Relaxed point defects in KGe3As3 (Pbam)

Each is one defect in a periodic cell, named by the atoms that it adds and removes. Nearby atoms may have rearranged, and its site needn't be the most stable one. Unless it was free, the lattice is the bulk crystal's, which may come from another functional.

Ge in place of one As atom (As35Ge37K12, charge -1), relaxed in r2SCAN:
84
Lattice="-10.4637 0 0 0 0 -11.3342 0 -19.2776 0" pbc="T T T"
K -1.829 -3.806 -11.332
Ge -8.603 -2.677 -11.33
As -6.143 -2.277 -11.331
Ge -9.291 -0.316 -11.332
Ge -4.242 -18.56 -9.453
Ge -9.485 -10.418 -9.496
As -2.931 -10.409 -9.451
As -7.536 -8.856 -9.456
As -8.178 -18.476 -9.446
As -1.113 -15.302 -9.442
As -6.298 -13.617 -9.446
Ge -0.944 -8.916 -9.437
As -4.108 -5.651 -9.445
As -9.338 -3.982 -9.437
As -2.285 -0.807 -9.445
Ge -6.214 -0.714 -9.443
Ge -1.176 -18.968 -7.557
As -4.32 -17.009 -7.558
Ge -1.86 -16.607 -7.556
K -8.605 -15.457 -7.56
K -3.376 -13.351 -7.561
Ge -7.081 -12.313 -7.571
Ge -6.413 -9.948 -7.574
Ge -4.063 -9.316 -7.566
As -0.921 -7.337 -7.559
K -7.068 -5.927 -7.563
K -1.842 -3.795 -7.553
As -6.141 -2.276 -7.555
Ge -9.287 -0.319 -7.555
As -9.546 -11.91 -7.55
Ge -3.381 -6.959 -7.546
Ge -8.599 -2.678 -7.547
Ge -4.244 -18.565 -5.668
As -8.18 -18.478 -5.667
As -1.112 -15.301 -5.672
As -6.324 -13.608 -5.675
Ge -9.467 -10.356 -5.677
As -2.938 -10.403 -5.671
Ge -0.966 -8.896 -5.67
As -7.509 -8.84 -5.668
As -4.135 -5.636 -5.664
As -9.344 -3.991 -5.663
As -2.286 -0.81 -5.666
Ge -6.218 -0.719 -5.664
Ge -1.177 -18.969 -3.779
As -4.322 -17.005 -3.78
Ge -1.861 -16.609 -3.787
K -8.605 -15.458 -3.78
K -3.379 -13.354 -3.781
Ge -7.08 -12.315 -3.777
As -9.544 -11.906 -3.8
Ge -6.413 -9.95 -3.77
Ge -4.062 -9.317 -3.77
As -0.922 -7.342 -3.776
Ge -3.382 -6.959 -3.784
K -7.07 -5.927 -3.77
K -1.841 -3.794 -3.777
Ge -8.599 -2.678 -3.781
As -6.14 -2.274 -3.771
Ge -9.289 -0.319 -3.774
Ge -4.24 -18.56 -1.889
As -8.178 -18.477 -1.89
As -1.114 -15.305 -1.9
As -6.298 -13.619 -1.902
As -2.933 -10.411 -1.89
As -7.536 -8.861 -1.88
Ge -0.946 -8.918 -1.896
As -4.11 -5.646 -1.888
As -9.337 -3.981 -1.888
As -2.285 -0.81 -1.886
Ge -6.213 -0.713 -1.883
Ge -9.487 -10.421 -1.847
Ge -1.178 -18.962 -0.002
As -4.32 -16.996 -0.004
Ge -1.857 -16.598 -0.002
K -8.594 -15.485 -0.004
K -3.378 -13.327 -0.004
Ge -7.179 -12.359 -0.007
Ge -9.667 -12.057 -0.003
Ge -6.424 -10.004 -0.003
Ge -4.079 -9.323 0
As -0.91 -7.353 0
Ge -3.369 -6.973 -0.002
K -7.056 -5.936 0

As in place of one K atom (As37Ge36K11, charge +2), relaxed in r2SCAN:
84
Lattice="-10.4637 0 0 0 0 -11.3342 0 -19.2776 0" pbc="T T T"
Ge -1.125 -18.966 -11.331
Ge -1.661 -16.588 -11.268
Ge -6.525 -10.135 -11.327
Ge -4.182 -9.415 -11.288
As -1.019 -7.465 -11.294
Ge -3.473 -7.04 -11.293
K -7.12 -5.985 -11.32
K -1.812 -3.823 -11.326
Ge -9.244 -0.265 -11.322
K -3.373 -13.365 -11.231
Ge -7.353 -12.491 -11.192
As -9.765 -12.017 -11.242
As -8.147 -18.386 -9.487
Ge -4.18 -18.378 -9.473
As -0.996 -15.176 -9.465
As -9.202 -3.874 -9.47
Ge -6.148 -0.55 -9.466
As -6.333 -13.683 -9.397
Ge -9.605 -10.454 -9.367
As -3.055 -10.488 -9.389
As -7.616 -8.989 -9.431
Ge -1.088 -8.991 -9.383
As -4.158 -5.697 -9.41
As -2.291 -0.714 -9.441
K -8.569 -15.53 -7.899
Ge -1.112 -18.897 -7.586
As -4.214 -16.828 -7.58
Ge -1.748 -16.513 -7.593
Ge -8.442 -2.594 -7.576
As -5.989 -2.118 -7.576
Ge -9.231 -0.279 -7.622
K -3.397 -13.36 -7.538
Ge -7.123 -12.379 -7.51
As -9.61 -12.052 -7.512
Ge -6.497 -10.024 -7.504
Ge -4.164 -9.35 -7.514
As -0.995 -7.429 -7.504
Ge -3.447 -6.997 -7.504
K -7.112 -5.977 -7.529
K -1.81 -3.804 -7.548
As -8.133 -18.423 -5.76
Ge -4.153 -18.357 -5.671
As -0.982 -15.172 -5.735
As -9.244 -3.817 -5.66
As -2.273 -0.702 -5.705
Ge -6.119 -0.554 -5.686
As -6.336 -13.677 -5.625
Ge -9.597 -10.47 -5.644
As -3.059 -10.485 -5.644
As -7.614 -9.001 -5.562
Ge -1.084 -9 -5.631
As -4.171 -5.687 -5.613
K -8.546 -15.647 -4.274
Ge -1.593 -16.573 -3.877
K -3.262 -13.353 -3.858
Ge -9.22 -0.233 -3.855
Ge -1.108 -18.961 -3.82
As -4.085 -16.78 -3.756
Ge -7.334 -12.497 -3.768
As -9.752 -12.026 -3.761
K -7.129 -5.959 -3.755
K -1.827 -3.817 -3.772
Ge -8.436 -2.573 -3.764
As -6.01 -2.054 -3.754
Ge -6.514 -10.138 -3.676
Ge -4.174 -9.417 -3.73
As -1.021 -7.471 -3.722
Ge -3.475 -7.038 -3.737
Ge -4.128 -18.358 -1.902
As -8.249 -18.323 -1.885
As -9.245 -3.863 -1.91
As -2.261 -0.715 -1.911
Ge -6.132 -0.457 -1.891
As -0.736 -15.289 -1.844
As -6.94 -14.024 -1.774
Ge -9.617 -10.494 -1.836
As -3.06 -10.527 -1.845
As -7.654 -8.993 -1.838
Ge -1.095 -9.03 -1.839
As -4.164 -5.71 -1.849
As -8.804 -15.642 -0.994
As -4.142 -16.799 -0.035
Ge -8.445 -2.596 -0.037
As -6.012 -2.069 -0.044

As in place of one K atom (As37Ge36K11, charge -2), loosely relaxed in r2SCAN:
84
Lattice="-10.4637 0 0 0 0 -11.3342 0 -19.2776 0" pbc="T T T"
Ge -1.118 -18.943 -11.288
As -4.366 -17.079 -11.27
Ge -6.532 -10.006 -11.278
Ge -4.155 -9.347 -11.29
As -0.963 -7.371 -11.313
Ge -3.416 -6.992 -11.301
K -7.081 -5.954 -11.313
K -1.822 -3.84 -11.301
Ge -8.598 -2.682 -11.298
As -6.124 -2.359 -11.292
Ge -9.224 -0.296 -11.309
Ge -1.932 -16.615 -11.236
K -3.42 -13.221 -11.244
Ge -9.466 -10.359 -9.674
Ge -4.215 -18.641 -9.389
As -8.099 -18.518 -9.405
As -1.21 -15.288 -9.381
As -6.215 -13.516 -9.434
As -2.947 -10.348 -9.391
Ge -0.929 -8.87 -9.364
As -7.55 -8.735 -9.422
As -4.107 -5.625 -9.416
As -9.347 -4.006 -9.418
Ge -6.178 -0.808 -9.397
As -2.211 -0.825 -9.402
K -8.617 -15.344 -8.121
Ge -7.062 -12.197 -7.602
As -9.521 -11.821 -7.646
Ge -6.438 -9.832 -7.558
Ge -1.129 -18.949 -7.514
As -4.339 -17.088 -7.489
Ge -1.897 -16.6 -7.491
K -3.28 -13.263 -7.539
Ge -4.084 -9.253 -7.518
As -0.943 -7.266 -7.491
Ge -3.389 -6.906 -7.487
K -7.035 -5.911 -7.536
K -1.84 -3.787 -7.515
Ge -8.612 -2.728 -7.509
As -6.138 -2.37 -7.513
Ge -9.249 -0.355 -7.539
As -6.218 -13.492 -5.755
As -8.108 -18.562 -5.656
Ge -9.483 -10.339 -5.703
As -7.565 -8.767 -5.653
Ge -4.2 -18.641 -5.606
As -1.034 -15.311 -5.637
As -2.969 -10.356 -5.635
Ge -0.98 -8.87 -5.635
As -4.142 -5.606 -5.586
As -9.362 -4.032 -5.622
Ge -6.166 -0.822 -5.615
As -2.196 -0.816 -5.604
K -7.991 -15.663 -4.021
As -9.548 -12.006 -3.906
Ge -1.807 -16.593 -3.754
K -3.342 -13.253 -3.837
Ge -7.055 -12.29 -3.826
Ge -6.48 -9.91 -3.767
Ge -1.101 -18.961 -3.711
As -4.267 -17.066 -3.721
Ge -4.118 -9.298 -3.73
As -0.922 -7.389 -3.687
Ge -3.386 -6.958 -3.723
K -7.101 -5.969 -3.718
K -1.828 -3.814 -3.723
Ge -8.6 -2.721 -3.741
As -6.129 -2.379 -3.727
Ge -9.219 -0.344 -3.728
As -6.16 -13.524 -1.96
As -8.083 -18.487 -1.867
Ge -9.567 -10.611 -1.871
As -3.019 -10.426 -1.854
As -7.682 -8.953 -1.85
Ge -6.178 -0.799 -1.851
Ge -4.206 -18.633 -1.829
As -1.422 -15.136 -1.783
Ge -0.989 -9.008 -1.825
As -4.144 -5.642 -1.843
As -9.347 -4.005 -1.841
As -2.208 -0.822 -1.83
As -9.532 -14.726 -1.434
As -9.647 -12.525 -0.228
Ge -7.145 -12.431 -0.041

As in place of one K atom (As37Ge36K11, charge -4), loosely relaxed in r2SCAN:
84
Lattice="-10.4637 0 0 0 0 -11.3342 0 -19.2776 0" pbc="T T T"
As -9.498 -12.764 -11.303
Ge -6.432 -9.972 -11.324
Ge -4.066 -9.323 -11.319
As -0.918 -7.276 -11.321
Ge -3.371 -6.961 -11.318
K -7.054 -5.92 -11.331
K -1.875 -3.788 -11.331
As -6.214 -2.363 -11.329
Ge -9.407 -10.392 -9.709
As -0.906 -15.285 -9.599
As -9.422 -4.043 -9.454
Ge -4.304 -18.639 -9.449
As -8.217 -18.54 -9.435
As -6.014 -13.445 -9.396
As -2.866 -10.334 -9.426
As -7.482 -8.757 -9.439
Ge -0.855 -8.843 -9.416
As -4.111 -5.618 -9.429
As -2.322 -0.862 -9.446
Ge -6.278 -0.807 -9.432
K -8.409 -15.394 -7.898
Ge -1.264 -18.942 -7.555
Ge -1.993 -16.57 -7.644
K -3.147 -13.285 -7.553
Ge -6.989 -12.204 -7.572
As -9.463 -11.828 -7.63
Ge -6.383 -9.831 -7.55
K -7.08 -5.904 -7.566
K -1.87 -3.763 -7.555
Ge -8.709 -2.728 -7.554
As -6.245 -2.407 -7.568
Ge -9.373 -0.356 -7.552
As -4.466 -17.145 -7.518
Ge -4.018 -9.26 -7.546
As -0.887 -7.256 -7.524
Ge -3.348 -6.906 -7.525
Ge -4.339 -18.721 -5.67
As -8.204 -18.56 -5.669
As -1.093 -15.407 -5.699
As -6.229 -13.499 -5.674
Ge -9.42 -10.347 -5.676
As -2.891 -10.345 -5.653
Ge -0.909 -8.844 -5.651
As -7.517 -8.745 -5.652
As -9.419 -4.066 -5.663
Ge -6.29 -0.877 -5.657
As -2.332 -0.879 -5.676
As -4.157 -5.599 -5.648
Ge -1.258 -18.976 -3.798
As -4.444 -17.131 -3.826
Ge -1.973 -16.611 -3.799
K -3.202 -13.314 -3.8
Ge -6.998 -12.221 -3.766
Ge -6.391 -9.846 -3.764
Ge -4.027 -9.264 -3.758
As -0.888 -7.279 -3.761
Ge -3.353 -6.913 -3.773
K -7.089 -5.915 -3.75
K -1.87 -3.778 -3.78
Ge -8.71 -2.733 -3.77
As -6.25 -2.416 -3.753
Ge -9.366 -0.358 -3.782
As -9.467 -11.837 -3.733
K -8.484 -15.392 -3.527
Ge -4.299 -18.636 -1.898
As -8.212 -18.535 -1.906
As -1.022 -15.333 -1.89
As -6.058 -13.489 -1.942
As -2.885 -10.349 -1.887
Ge -0.864 -8.872 -1.873
As -7.504 -8.782 -1.87
As -4.116 -5.622 -1.871
As -9.43 -4.047 -1.874
As -2.326 -0.868 -1.901
Ge -6.272 -0.808 -1.895
Ge -9.422 -10.453 -1.612
Ge -1.236 -19.001 -0.01
As -4.373 -17.059 -0.005
Ge -1.908 -16.618 -0.028
As -9.448 -15.113 -0.037
K -3.174 -13.238 -0.012
Ge -7.037 -12.409 -0.001
Ge -8.685 -2.71 -0.001
Ge -9.341 -0.334 -0.002

As in place of one K atom (As37Ge36K11, charge +1, atomic moments summing to 0.5 μB), loosely relaxed in r2SCAN:
84
Lattice="-10.4637 0 0 0 0 -11.3342 0 -19.2776 0" pbc="T T T"
Ge -1.712 -16.59 -11.299
Ge -6.576 -10.018 -11.299
Ge -4.223 -9.343 -11.278
As -1.058 -7.401 -11.283
Ge -3.506 -6.972 -11.287
K -7.123 -5.914 -11.315
K -3.511 -13.409 -11.24
Ge -7.382 -12.361 -11.174
As -9.8 -11.924 -11.208
Ge -4.07 -18.55 -9.495
As -7.946 -18.447 -9.507
As -1.105 -15.172 -9.469
As -9.244 -3.914 -9.479
Ge -6.033 -0.733 -9.497
As -2.072 -0.738 -9.487
As -6.409 -13.596 -9.38
As -3.107 -10.434 -9.38
As -7.661 -8.89 -9.392
Ge -1.144 -8.922 -9.369
As -4.185 -5.629 -9.402
Ge -9.649 -10.357 -9.339
K -8.611 -15.568 -7.943
Ge -0.964 -18.891 -7.604
As -4.192 -17 -7.592
Ge -1.752 -16.553 -7.594
K -1.789 -3.764 -7.562
Ge -8.458 -2.646 -7.587
As -5.969 -2.287 -7.598
Ge -9.083 -0.281 -7.631
K -3.456 -13.395 -7.533
Ge -7.192 -12.321 -7.48
As -9.668 -11.971 -7.497
Ge -6.549 -9.963 -7.481
Ge -4.211 -9.296 -7.498
As -1.044 -7.358 -7.494
Ge -3.489 -6.94 -7.498
K -7.119 -5.928 -7.528
As -7.945 -18.489 -5.749
Ge -4.052 -18.537 -5.691
As -1.007 -15.194 -5.736
As -9.262 -3.924 -5.702
Ge -6.012 -0.743 -5.695
As -2.066 -0.739 -5.709
As -6.448 -13.644 -5.596
Ge -9.649 -10.385 -5.633
As -3.106 -10.437 -5.629
As -7.667 -8.914 -5.555
Ge -1.139 -8.933 -5.626
As -4.197 -5.627 -5.605
K -8.547 -15.77 -4.128
Ge -1.606 -16.601 -3.875
K -3.367 -13.395 -3.869
Ge -0.924 -18.959 -3.818
As -4.076 -16.967 -3.774
Ge -7.412 -12.416 -3.755
As -9.818 -11.938 -3.753
K -7.132 -5.926 -3.754
K -1.785 -3.804 -3.789
Ge -8.456 -2.663 -3.814
As -5.979 -2.308 -3.81
Ge -9.041 -0.29 -3.826
Ge -6.579 -10.067 -3.671
Ge -4.229 -9.361 -3.72
As -1.065 -7.414 -3.712
Ge -3.514 -6.983 -3.728
Ge -4.042 -18.57 -1.922
As -7.936 -18.431 -1.946
As -0.992 -15.161 -1.869
As -9.26 -3.915 -1.916
As -2.052 -0.762 -1.923
Ge -6.02 -0.734 -1.935
As -7.077 -13.901 -1.757
As -3.114 -10.473 -1.833
Ge -9.665 -10.419 -1.819
Ge -1.149 -8.968 -1.824
As -7.709 -8.907 -1.828
As -4.192 -5.644 -1.845
As -9.129 -15.165 -0.869
As -4.162 -16.982 -0.062
Ge -9.059 -0.251 -0.056
Ge -0.944 -18.92 -0.044
K -1.784 -3.8 -0.007
Ge -8.461 -2.632 -0.038
As -5.98 -2.298 -0.044

As in place of one K atom (As37Ge36K11, charge -1, atomic moments summing to 0.5 μB), loosely relaxed in r2SCAN:
84
Lattice="-10.4637 0 0 0 0 -11.3342 0 -19.2776 0" pbc="T T T"
Ge -1.096 -18.961 -11.274
K -3.439 -13.3 -11.256
Ge -3.411 -6.984 -11.331
K -7.084 -5.936 -11.323
K -1.805 -3.81 -11.297
Ge -8.568 -2.684 -11.293
As -6.094 -2.34 -11.286
Ge -9.203 -0.307 -11.296
As -4.323 -17.06 -11.249
Ge -1.886 -16.632 -11.204
Ge -9.526 -10.42 -9.517
As -7.603 -8.828 -9.463
Ge -4.197 -18.627 -9.37
As -8.08 -18.52 -9.401
As -1.151 -15.276 -9.377
As -6.256 -13.526 -9.447
As -3.019 -10.405 -9.435
Ge -1.013 -8.945 -9.437
As -4.115 -5.639 -9.444
As -9.316 -3.997 -9.405
Ge -6.157 -0.798 -9.383
As -2.198 -0.819 -9.383
K -8.574 -15.449 -8.068
Ge -7.078 -12.251 -7.585
As -9.554 -11.925 -7.583
Ge -6.473 -9.88 -7.569
Ge -4.119 -9.28 -7.551
As -0.941 -7.36 -7.558
Ge -1.103 -18.945 -7.503
As -4.305 -17.063 -7.477
Ge -1.856 -16.594 -7.494
K -3.337 -13.351 -7.543
Ge -3.391 -6.938 -7.539
K -7.058 -5.911 -7.55
K -1.808 -3.781 -7.519
Ge -8.578 -2.711 -7.497
As -6.105 -2.35 -7.492
Ge -9.222 -0.342 -7.521
As -6.28 -13.554 -5.728
Ge -9.509 -10.371 -5.689
As -3.007 -10.402 -5.673
Ge -1.017 -8.924 -5.674
As -7.601 -8.787 -5.68
Ge -4.175 -18.607 -5.588
As -8.086 -18.533 -5.639
As -1.019 -15.284 -5.636
As -4.131 -5.62 -5.649
As -9.334 -4.022 -5.617
Ge -6.141 -0.79 -5.599
As -2.181 -0.797 -5.593
K -8.236 -15.621 -3.93
Ge -1.766 -16.597 -3.767
K -3.369 -13.329 -3.834
Ge -7.072 -12.301 -3.817
As -9.563 -12 -3.847
Ge -6.483 -9.919 -3.808
Ge -4.126 -9.305 -3.776
As -0.948 -7.389 -3.763
Ge -3.402 -6.959 -3.773
K -7.086 -5.932 -3.755
Ge -1.072 -18.965 -3.701
As -4.234 -17.03 -3.702
K -1.814 -3.794 -3.737
Ge -8.574 -2.715 -3.733
As -6.103 -2.352 -3.714
Ge -9.192 -0.339 -3.721
As -8.075 -18.482 -1.85
As -6.234 -13.563 -1.945
Ge -9.553 -10.478 -1.93
As -3.026 -10.436 -1.895
Ge -1.024 -8.976 -1.892
As -7.638 -8.888 -1.903
As -4.13 -5.647 -1.878
Ge -4.18 -18.603 -1.816
As -1.392 -15.167 -1.761
As -9.326 -4.003 -1.836
Ge -6.152 -0.772 -1.839
As -2.196 -0.811 -1.825
As -9.576 -14.568 -1.199
As -9.632 -12.173 -0.131
Ge -7.124 -12.39 -0.041
Ge -6.51 -9.992 -0.015
Ge -4.153 -9.333 -0.002
As -0.956 -7.402 -0.007

As in place of one Ge atom (As37Ge35K12, charge -1), relaxed in r2SCAN:
84
Lattice="-10.4637 0 0 0 0 -11.3342 0 -19.2776 0" pbc="T T T"
Ge -1.873 -16.601 -11.331
As -5.416 -2.125 -11.32
As -8.192 -18.606 -9.509
As -1.105 -15.27 -9.458
As -2.928 -10.436 -9.45
Ge -9.47 -10.346 -9.451
As -7.503 -8.836 -9.45
Ge -6.151 -0.748 -9.488
Ge -4.289 -18.466 -9.408
As -6.358 -13.627 -9.449
Ge -0.974 -8.906 -9.449
As -4.127 -5.666 -9.438
As -9.546 -4.054 -9.406
As -2.372 -0.753 -9.423
Ge -1.167 -18.941 -7.574
K -8.587 -15.608 -7.569
K -3.376 -13.42 -7.554
Ge -7.098 -12.32 -7.56
As -9.556 -11.912 -7.567
Ge -6.401 -9.961 -7.564
Ge -4.049 -9.327 -7.559
As -0.911 -7.351 -7.556
Ge -3.376 -6.964 -7.55
K -7.106 -5.858 -7.561
Ge -8.647 -2.726 -7.569
As -6.165 -2.304 -7.586
Ge -9.292 -0.353 -7.564
As -4.269 -16.911 -7.513
Ge -1.8 -16.566 -7.536
K -1.947 -3.679 -7.537
As -8.164 -18.54 -5.667
Ge -4.251 -18.522 -5.665
As -1.029 -15.226 -5.672
As -6.351 -13.626 -5.673
Ge -9.472 -10.353 -5.676
As -2.933 -10.437 -5.672
Ge -0.977 -8.913 -5.668
As -7.507 -8.842 -5.669
As -4.143 -5.668 -5.666
As -9.4 -4.026 -5.663
Ge -6.197 -0.768 -5.662
As -2.276 -0.745 -5.665
Ge -1.153 -18.928 -3.775
As -4.276 -16.91 -3.82
Ge -1.806 -16.561 -3.812
K -8.594 -15.605 -3.765
K -3.377 -13.415 -3.782
Ge -7.099 -12.322 -3.785
As -9.556 -11.907 -3.782
Ge -6.401 -9.963 -3.782
Ge -4.048 -9.328 -3.777
As -0.912 -7.35 -3.78
Ge -3.376 -6.964 -3.782
K -7.102 -5.861 -3.776
K -1.943 -3.682 -3.796
Ge -8.651 -2.73 -3.755
Ge -9.281 -0.353 -3.76
As -6.17 -2.309 -3.733
Ge -4.289 -18.479 -1.94
As -1.109 -15.281 -1.882
As -6.356 -13.63 -1.897
As -2.928 -10.434 -1.89
Ge -9.471 -10.347 -1.891
Ge -0.974 -8.904 -1.886
As -7.502 -8.839 -1.888
As -4.129 -5.665 -1.895
As -9.545 -4.074 -1.925
As -2.352 -0.742 -1.928
As -8.18 -18.601 -1.822
Ge -6.151 -0.759 -1.828
Ge -1.234 -18.981 -0.002
As -4.348 -16.949 -0.012
K -8.622 -15.598 0
K -3.399 -13.428 0
Ge -7.096 -12.323 -0.006
As -9.553 -11.909 -0.003
Ge -6.393 -9.963 -0.004
Ge -4.042 -9.318 0
As -0.906 -7.34 0
Ge -3.369 -6.95 -0.001
K -7.047 -5.774 -0.001
K -1.973 -3.595 -0.006
As -8.58 -2.857 -0.002
Ge -9.38 -0.495 -0.001

One K vacancy (As72Ge72K23, charge -1), relaxed in r2SCAN:
167
Lattice="-10.4637 0 11.3342 -10.4637 0 -11.3342 0 -19.2776 0" pbc="T T T"
Ge -9.474 -10.366 -9.46
As -11.616 -15.278 -9.443
Ge -11.446 -8.929 -9.447
As -9.357 -3.988 -9.447
K -8.622 -15.475 -7.902
Ge -11.638 -18.956 -7.56
Ge -12.34 -16.598 -7.57
K -13.872 -13.417 -7.558
Ge -7.059 -12.294 -7.568
As -9.534 -11.917 -7.565
As -11.381 -7.365 -7.56
Ge -13.843 -6.968 -7.559
K -7.08 -5.88 -7.556
K -12.303 -3.755 -7.558
Ge -8.617 -2.676 -7.557
Ge -9.289 -0.315 -7.576
Ge -14.713 -18.569 -5.66
As -8.174 -18.474 -5.688
As -11.571 -15.304 -5.681
As -6.344 -13.614 -5.678
As -13.413 -10.438 -5.669
Ge -9.477 -10.359 -5.675
Ge -11.449 -8.922 -5.669
As -7.53 -8.821 -5.656
As -14.58 -5.659 -5.667
As -9.351 -3.987 -5.664
As -12.748 -0.804 -5.672
Ge -6.22 -0.726 -5.677
K -8.607 -15.524 -3.86
Ge -11.637 -18.965 -3.783
As -14.779 -17.005 -3.774
As -4.336 -17.015 -3.786
Ge -12.315 -16.605 -3.787
K -13.825 -13.402 -3.795
Ge -7.084 -12.312 -3.785
As -9.549 -11.915 -3.782
Ge -16.879 -9.93 -3.785
Ge -6.414 -9.949 -3.776
Ge -14.526 -9.323 -3.779
Ge -4.062 -9.326 -3.775
As -11.374 -7.361 -3.779
Ge -13.839 -6.968 -3.776
K -7.075 -5.863 -3.779
K -12.309 -3.758 -3.781
Ge -8.614 -2.667 -3.779
As -16.614 -2.294 -3.774
As -6.15 -2.28 -3.781
Ge -9.285 -0.305 -3.791
Ge -14.712 -18.567 -1.886
Ge -4.247 -18.561 -1.886
As -18.631 -18.475 -1.878
As -8.173 -18.476 -1.895
As -11.56 -15.309 -1.893
As -16.738 -13.586 -1.9
As -6.351 -13.62 -1.892
As -13.413 -10.442 -1.893
Ge -9.484 -10.357 -1.891
As -2.947 -10.444 -1.89
Ge -11.455 -8.92 -1.888
As -17.983 -8.838 -1.878
As -7.525 -8.835 -1.886
As -14.585 -5.665 -1.886
As -4.121 -5.658 -1.887
As -9.358 -3.975 -1.889
As -12.746 -0.804 -1.891
As -2.285 -0.799 -1.885
Ge -16.686 -0.73 -1.887
Ge -6.216 -0.722 -1.89
Ge -11.635 -18.97 0
Ge -1.167 -18.955 0
As -14.772 -17.001 0
As -4.311 -17 0
Ge -12.31 -16.611 0
Ge -1.839 -16.593 0
K -8.601 -15.531 0
K -13.822 -13.402 -0.001
K -3.384 -13.412 -0.001
Ge -17.568 -12.371 0
Ge -7.091 -12.314 -0.003
As -20.026 -11.947 -0.001
As -9.554 -11.917 -0.002
Ge -16.887 -10 0
Ge -6.411 -9.953 0
Ge -14.542 -9.345 0
Ge -4.06 -9.329 -0.001
As -11.385 -7.361 0.001
As -0.918 -7.364 0.001
Ge -13.852 -6.986 0.001
Ge -3.38 -6.969 0
K -17.558 -5.88 0.001
K -7.091 -5.868 0.001
K -12.326 -3.764 0.001
K -1.856 -3.75 0
Ge -19.081 -2.669 0.001
Ge -8.614 -2.668 0.001
As -16.611 -2.293 0.001
As -6.15 -2.282 0.001
Ge -19.747 -0.306 0
Ge -9.285 -0.308 0
Ge -14.712 -18.567 1.886
Ge -4.247 -18.56 1.885
As -18.631 -18.474 1.878
As -8.173 -18.476 1.894
As -11.56 -15.309 1.894
As -16.738 -13.586 1.899
As -6.352 -13.619 1.889
As -13.413 -10.443 1.892
Ge -9.484 -10.358 1.888
As -2.947 -10.444 1.889
Ge -11.455 -8.921 1.889
As -17.984 -8.838 1.879
As -7.525 -8.835 1.886
As -14.586 -5.665 1.887
As -4.122 -5.658 1.887
As -9.358 -3.975 1.89
As -12.746 -0.804 1.893
As -2.285 -0.798 1.886
Ge -16.686 -0.729 1.888
Ge -6.215 -0.722 1.891
Ge -11.637 -18.965 3.784
As -14.779 -17.006 3.775
As -4.337 -17.015 3.786
Ge -12.315 -16.606 3.788
K -13.825 -13.403 3.794
Ge -7.084 -12.312 3.783
As -9.549 -11.916 3.78
Ge -16.879 -9.93 3.785
Ge -6.414 -9.948 3.776
Ge -14.526 -9.324 3.778
Ge -4.062 -9.326 3.774
As -11.374 -7.362 3.78
Ge -13.839 -6.969 3.777
K -7.076 -5.863 3.781
K -12.31 -3.757 3.782
Ge -8.615 -2.667 3.78
As -16.614 -2.294 3.775
As -6.15 -2.28 3.782
Ge -9.285 -0.305 3.791
K -8.606 -15.524 3.859
Ge -14.713 -18.57 5.661
As -8.174 -18.475 5.688
As -11.57 -15.304 5.681
As -6.344 -13.614 5.677
As -13.413 -10.438 5.668
Ge -9.476 -10.36 5.672
Ge -11.449 -8.923 5.67
As -7.53 -8.821 5.656
As -14.58 -5.659 5.667
As -9.352 -3.987 5.665
As -12.748 -0.805 5.673
Ge -6.22 -0.727 5.679
Ge -11.638 -18.957 7.561
Ge -12.339 -16.598 7.57
K -13.87 -13.417 7.555
Ge -7.059 -12.294 7.567
As -9.533 -11.917 7.563
As -11.38 -7.365 7.561
Ge -13.843 -6.968 7.559
K -7.078 -5.88 7.559
K -12.301 -3.756 7.559
Ge -8.617 -2.677 7.558
Ge -9.289 -0.315 7.577
K -8.621 -15.475 7.903
As -11.615 -15.278 9.443
Ge -11.445 -8.929 9.448
As -9.356 -3.988 9.448
Ge -9.473 -10.366 9.458
